Relaxed point defects in In3GeCdN5 (C2221)

Each is one defect in a periodic cell, named by the atoms that it adds and removes. Nearby atoms may have rearranged, and its site needn't be the most stable one. Unless it was free, the lattice is the bulk crystal's, which may come from another functional.

One interstitial N atom (Cd8Ge8In24N41, charge +1, atomic moments summing to 1.4 μB), loosely relaxed in r2SCAN:
81
Lattice="-9.951 0 0 -4.9755 0 9.9311 -2.4878 11.789 -4.9656" pbc="T T T"
In -4.831 10.801 -4.02
In -9.951 10.556 -3.751
N -6.292 9.546 -3.068
N -13.627 11.774 -2.516
N -11.021 9.296 -2.365
N -8.863 7.1 -2.318
N -3.869 7.088 -2.307
N -6.113 9.212 -1.831
Cd -4.98 3.596 -1.258
In -7.441 5.876 -1.251
Ge -9.954 8.209 -1.256
In -12.427 10.486 -1.264
Cd -9.916 3.619 -1.247
In -2.45 5.833 -1.248
In -7.633 10.654 -1.086
Ge -4.816 8.04 -1.039
N -11.013 7.086 -0.195
N -6.002 6.994 -0.093
N -13.763 9.272 -0.088
N -8.907 9.285 -0.11
N -11.25 11.786 -0.023
N -6.38 2.482 0.125
N -1.374 2.466 0.105
N -3.543 4.635 0.154
N -8.515 4.681 0.169
In -9.914 1.291 1.213
In -4.968 1.291 1.216
Ge -2.46 3.532 1.213
Ge -7.455 3.557 1.234
In -9.933 5.883 1.228
Cd -7.463 8.149 1.206
In -14.907 10.561 1.216
In -4.936 5.788 1.303
Cd -12.375 8.136 1.282
In -9.989 10.569 1.258
N -8.556 2.491 2.33
N -3.553 2.466 2.322
N -6.386 4.629 2.336
N -11.344 4.651 2.274
N -6.192 0.022 2.457
N -6.058 9.279 2.544
N -8.873 7.107 2.638
N -11.033 9.309 2.643
N -13.831 7.081 2.655
In -7.414 10.506 3.646
In -2.47 1.229 3.702
In -7.489 1.251 3.71
Cd -9.94 3.618 3.716
Cd -4.955 3.57 3.726
In -12.418 5.829 3.692
In -7.459 5.891 3.701
Ge -14.94 8.211 3.667
Ge -9.937 8.215 3.709
In -12.451 10.528 3.695
N -13.89 9.336 4.745
N -11.005 7.077 4.757
N -6.049 7.116 4.767
N -8.814 9.307 4.773
N -16.212 11.782 4.934
N -3.759 0.028 4.964
N -11.351 2.493 5.076
N -6.378 2.476 5.086
N -13.51 4.671 5.129
N -8.531 4.701 5.118
Cd -12.631 7.999 5.97
In -9.959 1.288 6.176
In -4.958 1.319 6.209
Ge -12.425 3.568 6.192
Ge -7.461 3.579 6.163
In -14.939 5.88 6.181
In -9.944 5.892 6.198
Cd -7.456 8.194 6.189
N -8.565 2.521 7.249
N -13.505 2.498 7.303
N -11.351 4.68 7.258
N -6.371 4.654 7.25
N -11.153 0.01 7.41
N -6.16 0.007 7.41
In -7.439 1.312 8.584
In -12.425 1.229 8.669
N -8.766 0.12 9.788

One interstitial N atom (Cd8Ge8In24N41, charge +3), loosely relaxed in r2SCAN:
81
Lattice="-9.951 0 0 -4.9755 0 9.9311 -2.4878 11.789 -4.9656" pbc="T T T"
N -6.258 11.763 -4.936
In -9.947 10.541 -3.759
In -4.962 10.542 -3.708
N -8.646 11.76 -2.533
N -11.024 9.293 -2.367
N -8.838 7.126 -2.293
N -3.938 7.156 -2.276
N -6.061 9.31 -2.334
Cd -4.984 3.582 -1.255
Ge -9.934 8.248 -1.253
In -12.433 10.483 -1.261
In -7.46 10.518 -1.258
In -7.449 5.9 -1.208
Ge -5.002 8.258 -1.199
Cd -9.792 3.483 -1.111
In -2.574 6.05 -1.084
N -10.993 7.133 -0.175
N -8.864 9.328 -0.158
N -6.059 7.12 -0.148
N -3.872 9.308 -0.135
N -11.241 11.768 -0.019
N -6.221 11.77 -0.027
N -6.378 2.483 0.144
N -1.385 2.499 0.094
N -3.578 4.654 0.134
N -8.503 4.699 0.214
In -9.941 1.245 1.232
In -4.964 1.275 1.233
Ge -2.491 3.562 1.206
In -9.939 5.917 1.233
In -4.965 5.904 1.231
Cd -7.471 8.242 1.206
In -14.912 10.543 1.233
In -9.938 10.565 1.231
Ge -7.436 3.559 1.259
Cd -12.41 8.243 1.256
N -3.548 2.484 2.32
N -11.377 4.701 2.253
N -6.349 4.654 2.328
N -8.544 2.498 2.37
N -11.134 -0.001 2.476
N -13.654 11.774 2.491
N -8.634 11.766 2.482
N -13.821 7.121 2.608
N -8.888 7.136 2.641
N -11.016 9.33 2.62
N -6.055 9.306 2.598
In -7.353 6.052 3.543
In -7.474 1.114 3.648
Cd -10.086 3.485 3.577
In -2.486 1.208 3.698
Cd -4.944 3.582 3.717
In -12.436 5.902 3.674
Ge -14.876 8.257 3.663
Ge -9.946 8.252 3.719
In -12.419 10.518 3.723
In -7.443 10.481 3.728
N -5.993 7.157 4.738
N -11.045 7.129 4.755
N -13.82 9.312 4.798
N -8.855 9.295 4.834
N -6.316 2.323 5.039
N -11.331 2.505 5.097
N -13.5 4.673 5.116
N -8.253 4.776 5.414
In -14.744 6.063 6.104
In -10.007 1.186 6.169
In -4.895 1.184 6.221
Ge -7.451 3.112 6.197
Ge -12.428 3.577 6.196
N -7.463 5.483 6.19
Cd -7.451 8.195 6.198
Cd -12.429 8.267 6.198
In -10.118 6.064 6.291
N -6.664 4.787 6.97
N -13.525 2.505 7.297
N -11.359 4.672 7.281
N -8.587 2.323 7.354
In -7.428 1.116 8.745
In -12.416 1.209 8.696
N -13.721 0.002 9.918

One interstitial N atom (Cd8Ge8In24N41, charge -1), loosely relaxed in r2SCAN:
81
Lattice="-9.951 0 0 -4.9755 0 9.9311 -2.4878 11.789 -4.9656" pbc="T T T"
In -9.978 10.461 -3.769
In -4.974 10.53 -3.717
N -8.63 11.64 -2.587
N -13.621 11.748 -2.481
N -8.904 7.081 -2.293
N -3.922 7.116 -2.261
N -11.052 9.261 -2.33
N -6.057 9.276 -2.341
Cd -9.956 3.583 -1.257
Cd -5.023 3.598 -1.189
In -7.51 5.871 -1.199
In -2.51 5.945 -1.152
Ge -9.96 8.2 -1.217
Ge -4.992 8.222 -1.208
In -12.443 10.469 -1.224
In -7.453 10.467 -1.231
N -6.086 7.11 -0.164
N -11.013 7.114 -0.11
N -8.863 9.279 -0.128
N -3.873 9.262 -0.109
N -6.187 11.68 0.001
N -11.22 11.788 -0.008
N -1.385 2.466 0.112
N -6.388 2.433 0.173
N -8.565 4.629 0.193
N -3.572 4.654 0.196
In -9.969 1.249 1.226
In -4.96 1.222 1.237
Ge -2.459 3.536 1.221
In -4.999 5.901 1.225
In -9.943 10.547 1.24
Ge -7.473 3.53 1.253
In -9.945 5.864 1.279
Cd -7.5 8.142 1.285
Cd -12.431 8.171 1.294
In -14.896 10.492 1.281
N -8.572 2.446 2.35
N -3.502 2.401 2.288
N -11.36 4.635 2.327
N -6.399 4.676 2.274
N -13.623 11.755 2.496
N -8.657 11.756 2.499
N -11.011 9.29 2.628
N -6.074 9.256 2.637
N -8.875 7.049 2.71
N -13.863 7.064 2.657
Cd -4.797 3.694 3.523
In -7.475 1.05 3.555
In -2.471 1.177 3.736
In -12.435 5.868 3.732
Ge -14.947 8.157 3.725
Ge -9.953 8.19 3.739
In -12.429 10.467 3.738
In -7.475 10.456 3.745
Cd -9.926 3.59 3.781
In -7.479 5.757 3.792
N -5.948 2.105 4.714
N -11.097 7.147 4.797
N -6.069 7.053 4.799
N -13.852 9.247 4.795
N -6.77 3.154 4.872
N -8.868 9.258 4.85
N -16.226 11.748 4.97
N -11.221 11.751 4.954
N -11.363 2.457 5.12
N -13.52 4.65 5.156
N -8.726 4.815 5.279
In -4.86 1.131 6.249
In -9.953 1.255 6.211
Ge -12.447 3.538 6.222
In -14.953 5.851 6.22
Cd -7.478 8.119 6.217
Cd -12.493 8.191 6.24
In -10.098 6.002 6.292
Ge -7.662 3.75 6.385
N -13.517 2.444 7.33
N -11.414 4.656 7.324
N -8.593 2.464 7.37
N -6.435 4.74 7.382
In -12.426 1.18 8.713
In -7.456 1.199 8.695

One interstitial N atom (Cd8Ge8In24N41, charge -3), loosely relaxed in r2SCAN:
81
Lattice="-9.951 0 0 -4.9755 0 9.9311 -2.4878 11.789 -4.9656" pbc="T T T"
N -6.243 11.74 -4.936
In -10.155 10.58 -3.765
N -12.445 10.559 -3.722
In -4.77 10.582 -3.686
N -8.682 11.74 -2.516
N -6.031 9.316 -2.364
N -8.791 7.056 -2.262
N -3.904 7.108 -2.312
N -10.88 9.171 -2.191
In -12.45 10.536 -1.431
Cd -4.901 3.654 -1.282
In -2.463 5.92 -1.257
In -7.458 10.498 -1.255
Cd -9.974 3.529 -1.215
In -7.417 5.855 -1.194
Ge -4.98 8.228 -1.244
Ge -9.845 8.147 -1.142
N -3.894 9.337 -0.186
N -10.97 7.022 -0.125
N -6.035 7.113 -0.146
N -8.769 9.265 -0.057
N -11.201 11.749 -0.058
N -6.26 2.556 0.124
N -1.424 2.426 0.159
N -8.52 4.599 0.152
N -3.519 4.696 0.17
Cd -12.472 8.182 1.14
In -9.95 1.093 1.242
In -4.976 1.228 1.239
Ge -7.44 3.515 1.233
Ge -2.51 3.514 1.246
In -9.95 5.763 1.239
In -4.974 5.864 1.238
In -9.947 10.534 1.241
In -14.925 10.575 1.24
Cd -7.428 8.182 1.338
N -8.524 2.428 2.32
N -11.38 4.599 2.326
N -6.429 4.698 2.307
N -3.692 2.556 2.353
N -11.128 9.263 2.534
N -8.695 11.751 2.54
N -8.929 7.019 2.603
N -13.864 7.112 2.624
N -6.053 9.336 2.664
N -11.337 0.285 2.757
Ge -10.053 8.146 3.619
In -7.427 1.191 3.708
Cd -9.929 3.527 3.693
In -12.483 5.853 3.673
In -7.487 5.919 3.737
Ge -14.918 8.228 3.722
In -12.439 10.496 3.733
Cd -5.05 3.655 3.76
In -2.659 1.381 3.868
In -7.449 10.533 3.911
N -11.108 7.055 4.739
N -9.017 9.17 4.665
N -6.045 7.109 4.789
N -13.866 9.315 4.842
N -3.866 0.004 5.043
N -6.381 2.469 5.125
N -13.547 4.723 5.137
N -8.547 4.67 5.134
N -11.353 2.572 5.153
In -9.911 1.263 6.095
Ge -7.463 3.569 6.206
Ge -12.438 3.657 6.207
In -14.926 5.949 6.246
In -9.95 5.948 6.163
Cd -12.437 8.22 6.205
Cd -7.463 8.274 6.204
In -5.015 1.264 6.312
N -8.546 2.467 7.285
N -13.524 2.57 7.26
N -11.33 4.725 7.274
N -6.379 4.671 7.277
N -11.057 0.004 7.368
In -12.268 1.378 8.544
In -7.499 1.19 8.703
N -13.533 0.275 9.663

One interstitial N atom (Cd8Ge8In24N41, charge +2, atomic moments summing to 0.7 μB), loosely relaxed in r2SCAN:
81
Lattice="-9.951 0 0 -4.9755 0 9.9311 -2.4878 11.789 -4.9656" pbc="T T T"
In -4.758 10.844 -4.076
In -9.953 10.558 -3.748
N -6.218 9.405 -3.062
N -13.629 11.772 -2.514
N -11.015 9.295 -2.366
N -8.864 7.09 -2.319
N -3.853 7.087 -2.304
N -6.086 9.257 -1.88
Cd -4.982 3.603 -1.258
In -7.447 5.86 -1.256
Ge -9.955 8.205 -1.26
In -12.409 10.493 -1.278
Cd -9.916 3.607 -1.243
In -2.434 5.819 -1.24
Ge -4.744 8.009 -0.998
In -7.696 10.71 -1.03
N -11.012 7.091 -0.191
N -6.022 7.037 -0.121
N -13.764 9.299 -0.094
N -8.91 9.278 -0.103
N -6.375 2.483 0.122
N -1.384 2.466 0.108
N -3.553 4.647 0.161
N -8.518 4.678 0.167
In -9.908 1.299 1.206
In -4.97 1.301 1.222
Ge -2.469 3.534 1.214
Ge -7.453 3.557 1.229
In -9.929 5.885 1.227
Cd -7.472 8.156 1.23
In -14.911 10.566 1.234
In -4.955 5.804 1.299
Cd -12.364 8.14 1.288
In -9.998 10.579 1.267
N -8.555 2.494 2.326
N -3.56 2.475 2.328
N -6.395 4.642 2.328
N -11.342 4.65 2.267
N -6.192 0.028 2.453
N -13.835 7.09 2.643
N -8.88 7.105 2.648
N -11.033 9.318 2.645
N -6.055 9.283 2.553
In -7.404 10.518 3.638
In -2.475 1.235 3.694
In -7.498 1.261 3.71
Cd -9.942 3.614 3.712
Cd -4.962 3.582 3.723
In -12.422 5.824 3.669
In -7.464 5.889 3.709
Ge -14.947 8.204 3.669
Ge -9.942 8.219 3.706
In -12.455 10.523 3.7
N -11.008 7.084 4.766
N -6.05 7.11 4.771
N -13.888 9.328 4.754
N -8.806 9.302 4.768
N -8.766 0.001 4.942
N -16.206 11.783 4.936
N -3.755 0.025 4.966
N -11.355 2.491 5.069
N -6.38 2.48 5.083
N -13.505 4.683 5.128
N -8.534 4.693 5.119
Cd -12.697 7.911 5.92
In -9.965 1.292 6.173
In -4.961 1.336 6.219
Ge -12.425 3.568 6.187
Ge -7.471 3.568 6.168
In -14.963 5.858 6.184
In -9.937 5.89 6.2
Cd -7.441 8.193 6.189
N -13.499 2.499 7.303
N -8.575 2.513 7.256
N -6.377 4.637 7.256
N -11.35 4.682 7.251
N -11.149 0.008 7.416
N -6.163 0.013 7.414
In -7.449 1.316 8.589
In -12.421 1.232 8.671
N -8.769 0.093 9.82

One interstitial N atom (Cd8Ge8In24N41, charge -2, atomic moments summing to 0.8 μB), loosely relaxed in r2SCAN:
81
Lattice="-9.951 0 0 -4.9755 0 9.9311 -2.4878 11.789 -4.9656" pbc="T T T"
N -6.248 11.748 -4.949
In -10.112 10.584 -3.735
In -4.842 10.577 -3.694
N -12.565 10.642 -3.612
N -8.672 11.753 -2.505
N -6.039 9.311 -2.359
N -8.8 7.059 -2.28
N -3.902 7.108 -2.314
N -10.901 9.195 -2.221
In -12.444 10.524 -1.356
Cd -4.914 3.641 -1.273
In -2.467 5.91 -1.258
In -7.461 10.494 -1.252
Cd -9.966 3.549 -1.23
In -7.421 5.856 -1.209
Ge -9.853 8.154 -1.17
Ge -4.978 8.223 -1.246
N -6.036 7.109 -0.156
N -3.896 9.324 -0.173
N -10.978 7.039 -0.144
N -8.785 9.266 -0.075
N -11.197 11.758 -0.045
N -1.415 2.435 0.147
N -6.287 2.53 0.119
N -8.52 4.61 0.149
N -3.525 4.689 0.17
In -9.942 1.149 1.233
In -4.978 1.235 1.232
Ge -7.441 3.523 1.228
Ge -2.499 3.521 1.241
In -9.948 5.786 1.23
In -4.97 5.873 1.236
Cd -12.464 8.173 1.162
In -9.944 10.532 1.239
In -14.928 10.563 1.244
Cd -7.428 8.178 1.315
N -8.523 2.438 2.32
N -3.664 2.533 2.345
N -11.374 4.613 2.319
N -6.415 4.691 2.301
N -13.552 11.78 2.407
N -11.106 9.264 2.547
N -8.69 11.761 2.524
N -8.91 7.027 2.603
N -13.865 7.112 2.637
N -11.305 0.275 2.735
N -6.063 9.332 2.661
Ge -10.02 8.151 3.624
In -7.429 1.204 3.712
Cd -9.929 3.545 3.695
Cd -5.032 3.649 3.746
In -12.469 5.861 3.683
In -7.474 5.91 3.732
Ge -14.925 8.23 3.727
In -12.437 10.485 3.729
In -2.656 1.373 3.861
In -7.47 10.537 3.868
N -11.082 7.068 4.743
N -8.985 9.195 4.683
N -6.057 7.122 4.799
N -13.867 9.317 4.845
N -3.847 -0.001 5.028
N -6.375 2.475 5.118
N -11.35 2.55 5.139
N -13.537 4.708 5.136
N -8.542 4.669 5.13
In -9.912 1.265 6.114
Ge -12.436 3.634 6.208
Ge -7.461 3.569 6.203
In -14.926 5.938 6.23
In -9.946 5.934 6.167
Cd -12.435 8.21 6.197
Cd -7.48 8.281 6.219
In -5.01 1.269 6.29
N -13.516 2.54 7.272
N -8.545 2.472 7.285
N -11.33 4.708 7.27
N -6.379 4.672 7.272
In -12.291 1.327 8.563
In -7.496 1.201 8.694
N -13.551 0.194 9.71

One interstitial Cd atom (Cd9Ge8In24N40, charge +2), relaxed in r2SCAN:
81
Lattice="-9.951 0 0 -4.9755 0 9.9311 -2.4878 11.789 -4.9656" pbc="T T T"
In -10.052 10.79 -3.724
In -4.842 10.778 -3.737
N -10.983 9.308 -2.366
N -3.899 7.124 -2.333
N -5.868 9.498 -2.197
N -9.048 6.928 -2.139
Cd -9.911 3.61 -1.226
Cd -4.959 3.579 -1.226
In -7.403 5.873 -1.232
In -2.491 5.879 -1.222
In -12.391 10.534 -1.232
In -7.482 10.551 -1.231
Ge -10.032 8.212 -1.122
Ge -4.86 8.249 -1.144
N -6 7.127 -0.191
N -8.877 9.319 -0.151
N -11.093 7.107 -0.091
N -13.744 9.334 -0.08
N -3.75 0.037 -0.004
N -6.364 2.477 0.134
N -1.405 2.516 0.121
N -8.496 4.681 0.172
N -3.569 4.675 0.173
In -4.954 1.308 1.238
In -9.934 1.391 1.235
Ge -7.424 3.572 1.24
Ge -2.484 3.574 1.234
In -9.929 5.866 1.237
In -4.954 5.895 1.239
Cd -7.436 8.201 1.152
In -14.904 10.599 1.237
In -9.932 10.603 1.239
Cd -12.425 8.2 1.322
N -8.506 2.512 2.348
N -3.543 2.478 2.339
N -11.363 4.683 2.299
N -6.34 4.673 2.301
N -6.16 0.034 2.478
N -11.048 0.087 2.52
N -8.767 7.108 2.564
N -10.984 9.315 2.628
N -6.113 9.334 2.551
N -13.859 7.129 2.668
Ge -9.826 8.212 3.601
Ge -14.999 8.251 3.621
In -7.441 1.267 3.738
In -2.47 1.253 3.74
Cd -9.947 3.608 3.695
Cd -4.948 3.581 3.7
In -12.456 5.872 3.706
In -7.416 5.882 3.694
In -7.469 10.532 3.703
In -12.376 10.551 3.706
N -10.806 6.92 4.611
N -13.996 9.507 4.669
N -6.012 7.127 4.807
N -8.872 9.308 4.839
N -8.717 0.023 4.96
N -3.759 0.012 4.961
N -11.33 2.509 5.097
N -6.319 2.472 5.109
N -8.444 4.609 5.079
N -13.494 4.675 5.135
In -9.945 1.283 6.183
In -4.936 1.281 6.219
Ge -7.438 3.499 6.2
Ge -12.418 3.564 6.202
In -15.014 5.7 6.188
In -9.813 5.688 6.216
Cd -13.719 8.236 6.245
Cd -11.118 8.208 6.174
Cd -7.443 8.195 6.204
N -13.505 2.507 7.305
N -8.561 2.476 7.292
N -6.435 4.614 7.32
N -11.341 4.674 7.269
N -11.12 0.013 7.441
N -6.166 0.024 7.443
In -12.411 1.253 8.661
In -7.444 1.267 8.666
N -13.793 0.093 9.877

One interstitial Ge atom (Cd8Ge9In24N40, charge +4), loosely relaxed in r2SCAN:
81
Lattice="-9.951 0 0 -4.9755 0 9.9311 -2.4878 11.789 -4.9656" pbc="T T T"
In -9.963 10.659 -3.73
In -4.986 11.005 -3.731
N -4.043 7.183 -2.458
N -5.93 9.253 -2.484
N -8.929 7.07 -2.272
N -11.002 9.376 -2.311
Cd -9.946 3.598 -1.256
In -2.464 5.852 -1.27
In -7.492 10.54 -1.263
Cd -4.975 3.56 -1.176
In -7.48 5.885 -1.211
Ge -9.964 8.235 -1.222
In -12.441 10.556 -1.229
Ge -4.975 8.236 -1.064
N -11.074 7.131 -0.202
N -8.845 9.307 -0.161
N -6.06 7.104 -0.139
N -13.826 9.337 -0.112
N -8.791 0.026 0.009
N -6.252 11.753 -0.042
N -6.416 2.495 0.132
N -1.417 2.518 0.136
N -8.559 4.683 0.174
N -3.567 4.723 0.154
In -9.93 1.364 1.229
In -5.011 1.361 1.246
Ge -7.469 3.586 1.237
Ge -2.495 3.598 1.238
In -9.981 5.885 1.192
Cd -12.448 8.166 1.236
Cd -7.472 8.217 1.235
In -9.953 10.595 1.198
In -4.96 5.887 1.283
In -14.938 10.594 1.27
N -8.525 2.497 2.339
N -3.574 2.517 2.337
N -11.376 4.723 2.32
N -6.383 4.685 2.301
N -6.152 0.02 2.462
N -11.11 0.106 2.535
N -8.688 11.753 2.514
N -8.883 7.105 2.611
N -11.065 9.337 2.581
N -6.098 9.308 2.63
N -13.82 7.133 2.676
Ge -9.968 8.236 3.536
Cd -9.968 3.559 3.649
In -7.465 1.241 3.713
Cd -4.995 3.599 3.728
In -12.479 5.854 3.744
In -7.466 5.885 3.685
Ge -14.93 8.238 3.695
In -7.448 10.54 3.738
In -12.451 10.554 3.701
In -2.504 1.305 3.765
N -6.015 7.072 4.744
N -13.892 9.379 4.783
N -10.904 7.178 4.922
N -8.751 0.026 4.962
N -9.015 9.257 4.954
N -6.347 2.441 5.1
N -11.348 2.528 5.121
N -8.483 4.607 5.055
N -13.511 4.669 5.155
In -4.984 1.218 6.199
In -9.961 1.291 6.2
Ge -12.49 3.518 6.23
Ge -7.429 3.517 6.172
In -9.96 5.421 6.203
In -14.936 5.832 6.202
Cd -12.796 8.2 6.205
Ge -9.965 8.204 6.197
Cd -7.129 8.193 6.204
N -6.41 4.668 7.249
N -13.574 2.441 7.3
N -8.574 2.527 7.28
N -11.437 4.607 7.35
N -11.167 0.025 7.441
In -7.462 1.307 8.637
In -12.453 1.243 8.686
N -8.809 0.108 9.865

One interstitial Ge atom (Cd8Ge9In24N40, charge +2), loosely relaxed in r2SCAN:
81
Lattice="-9.951 0 0 -4.9755 0 9.9311 -2.4878 11.789 -4.9656" pbc="T T T"
In -10.066 10.722 -3.72
In -4.847 11.012 -3.709
N -11.033 9.309 -2.357
N -5.834 9.3 -2.39
N -3.834 7.069 -2.31
N -9.029 6.959 -2.189
Cd -9.898 3.583 -1.256
In -7.426 10.484 -1.32
Cd -4.968 3.591 -1.231
In -2.461 5.832 -1.219
In -7.424 5.878 -1.248
Ge -10.032 8.211 -1.176
Ge -4.849 8.181 -1.207
In -12.411 10.517 -1.206
N -6.005 7.11 -0.211
N -8.859 9.315 -0.209
N -3.756 0.133 -0.05
N -11.077 7.105 -0.116
N -13.8 9.309 -0.108
N -8.843 0.079 -0.024
N -6.251 11.746 -0.041
N -6.39 2.479 0.117
N -1.396 2.537 0.151
N -8.507 4.672 0.157
N -3.569 4.667 0.189
Cd -7.453 8.186 1.116
In -4.983 1.341 1.235
Ge -7.427 3.582 1.232
In -9.948 5.839 1.202
In -4.949 5.909 1.242
In -9.919 10.597 1.194
In -9.903 1.427 1.251
Ge -2.489 3.588 1.269
Cd -12.454 8.184 1.281
In -14.929 10.552 1.251
N -11.372 4.716 2.344
N -6.336 4.677 2.289
N -8.492 2.535 2.369
N -3.55 2.476 2.357
N -6.149 0.003 2.451
N -8.778 7.063 2.547
N -13.61 11.757 2.481
N -11.024 0.139 2.573
N -10.984 9.301 2.564
N -6.195 9.312 2.562
N -13.875 7.145 2.691
Ge -9.835 8.183 3.509
Ge -15.052 8.252 3.646
In -7.431 1.242 3.722
Cd -9.949 3.611 3.728
Cd -4.95 3.601 3.714
In -7.433 5.845 3.698
In -7.512 10.542 3.727
In -2.483 1.281 3.787
In -12.442 5.931 3.762
In -12.386 10.503 3.76
N -14.082 9.486 4.676
N -10.825 7.088 4.783
N -6.074 7.116 4.798
N -9.031 9.272 4.909
N -8.721 0.021 4.953
N -11.327 2.508 5.123
N -6.336 2.472 5.095
N -8.491 4.649 5.107
N -13.496 4.695 5.148
Ge -11.031 8.78 5.711
In -9.947 1.26 6.201
In -4.95 1.252 6.183
Ge -7.457 3.519 6.182
Ge -12.421 3.571 6.213
In -15.026 5.754 6.185
Cd -13.446 8.212 6.206
Cd -7.466 8.186 6.212
In -9.856 5.786 6.254
N -13.506 2.466 7.28
N -8.575 2.498 7.277
N -6.411 4.596 7.301
N -11.348 4.679 7.275
N -6.187 0.02 7.442
In -7.435 1.333 8.637
In -12.422 1.216 8.659

One interstitial Ge atom (Cd8Ge9In24N40, charge +3, atomic moments summing to 0.7 μB), loosely relaxed in r2SCAN:
81
Lattice="-9.951 0 0 -4.9755 0 9.9311 -2.4878 11.789 -4.9656" pbc="T T T"
In -10.042 10.696 -3.719
In -4.868 11.1 -3.689
N -11.032 9.32 -2.353
N -5.822 9.353 -2.392
N -3.868 7.086 -2.341
N -9.006 6.987 -2.205
Cd -9.919 3.582 -1.26
In -7.456 10.512 -1.3
Cd -4.977 3.586 -1.223
In -2.474 5.838 -1.231
In -7.436 5.875 -1.237
Ge -10.024 8.218 -1.188
Ge -4.853 8.177 -1.191
In -12.411 10.527 -1.209
N -6.014 7.117 -0.209
N -8.859 9.314 -0.197
N -11.079 7.109 -0.138
N -13.811 9.32 -0.118
N -8.83 0.056 -0.011
N -6.26 11.749 -0.034
N -6.399 2.481 0.116
N -1.407 2.515 0.148
N -8.52 4.665 0.153
N -3.571 4.672 0.181
Cd -7.437 8.203 1.13
In -5.002 1.341 1.236
In -9.892 1.426 1.247
Ge -7.434 3.585 1.232
In -9.961 5.833 1.182
In -4.955 5.902 1.24
In -9.929 10.602 1.186
Ge -2.496 3.579 1.258
Cd -12.465 8.169 1.258
In -14.936 10.561 1.251
N -3.561 2.472 2.349
N -11.375 4.708 2.331
N -6.343 4.681 2.288
N -8.496 2.539 2.368
N -6.161 0.01 2.454
N -8.782 7.061 2.529
N -13.626 11.771 2.47
N -11.021 0.164 2.592
N -11.013 9.305 2.552
N -6.17 9.317 2.602
N -13.87 7.14 2.682
Ge -9.863 8.177 3.45
In -7.445 1.249 3.722
Cd -9.953 3.609 3.716
Cd -4.965 3.595 3.717
In -12.471 5.894 3.74
In -7.43 5.852 3.695
Ge -15.018 8.241 3.665
In -12.398 10.523 3.712
In -7.502 10.551 3.732
In -2.496 1.301 3.801
N -13.998 9.457 4.702
N -10.833 7.07 4.755
N -6.071 7.124 4.797
N -9.1 9.247 4.937
N -8.73 0.028 4.958
N -11.334 2.525 5.125
N -6.342 2.466 5.101
N -8.488 4.646 5.097
N -13.511 4.692 5.15
Ge -10.78 8.666 5.786
In -9.956 1.277 6.195
In -4.961 1.251 6.194
Ge -7.452 3.522 6.183
Ge -12.439 3.569 6.218
In -15.013 5.784 6.191
Cd -13.272 8.212 6.222
Cd -7.431 8.176 6.224
In -9.861 5.723 6.26
N -13.52 2.464 7.287
N -8.578 2.504 7.279
N -6.413 4.615 7.293
N -11.368 4.675 7.286
N -6.197 0.002 7.455
In -7.451 1.323 8.635
In -12.43 1.221 8.663
N -8.763 0.1 9.88

One interstitial In atom (Cd8Ge8In25N40, charge +3), loosely relaxed in r2SCAN:
81
Lattice="-9.951 0 0 -4.9755 0 9.9311 -2.4878 11.789 -4.9656" pbc="T T T"
Cd -2.48 9.195 -3.73
In -9.826 10.647 -3.728
In -5.093 10.646 -3.728
N -13.613 11.733 -2.501
N -6.039 9.29 -2.354
N -8.836 7.113 -2.294
N -10.953 9.411 -2.277
N -3.968 6.913 -2.246
Cd -9.941 3.592 -1.247
Cd -5.003 3.564 -1.215
In -7.46 5.876 -1.182
Ge -9.933 8.2 -1.233
Ge -4.966 8.214 -1.249
In -7.448 10.49 -1.227
In -12.43 10.571 -1.12
In -2.483 5.785 -0.979
N -11.022 7.12 -0.156
N -6.03 7.107 -0.177
N -3.872 9.272 -0.15
N -8.863 9.289 -0.147
N -6.251 11.759 0.011
N -6.418 2.412 0.105
N -1.385 2.477 0.119
N -8.551 4.657 0.184
N -3.611 4.566 0.256
In -9.949 1.263 1.238
In -4.972 1.313 1.24
Ge -7.481 3.493 1.195
In -9.948 5.884 1.239
In -4.974 5.892 1.239
Cd -7.457 8.196 1.213
In -14.922 10.524 1.238
In -9.947 10.531 1.239
Ge -2.465 3.495 1.283
Cd -12.442 8.193 1.264
N -6.335 4.565 2.222
N -11.345 4.658 2.295
N -3.528 2.414 2.372
N -8.561 2.475 2.359
N -6.117 0.033 2.521
N -13.643 11.758 2.465
N -8.876 7.121 2.635
N -11.034 9.288 2.624
N -6.07 9.273 2.626
N -13.87 7.106 2.657
In -7.46 5.789 3.456
In -7.464 10.57 3.593
In -7.458 1.229 3.729
In -2.453 1.174 3.747
Cd -9.955 3.592 3.724
Cd -4.944 3.564 3.694
In -12.438 5.876 3.661
Ge -14.931 8.214 3.728
Ge -9.964 8.2 3.712
In -12.446 10.489 3.704
N -5.982 6.917 4.727
N -11.062 7.112 4.773
N -13.856 9.29 4.831
N -8.94 9.41 4.754
N -8.714 0.028 5.011
N -16.235 11.733 4.977
N -11.301 2.447 5.111
N -6.383 2.526 5.086
N -13.425 4.583 5.072
N -8.495 4.822 5.186
In -4.994 1.269 6.153
Ge -12.436 3.465 6.204
Ge -7.46 3.548 6.205
In -14.649 5.812 6.205
In -10.225 5.808 6.204
In -7.463 6.561 6.205
Cd -12.436 8.223 6.206
In -9.926 1.269 6.254
N -6.426 4.822 7.223
N -13.572 2.446 7.297
N -8.539 2.527 7.323
N -11.449 4.582 7.338
N -6.205 0.03 7.396
In -12.467 1.173 8.66
In -7.461 1.229 8.679
N -8.802 0.035 9.888
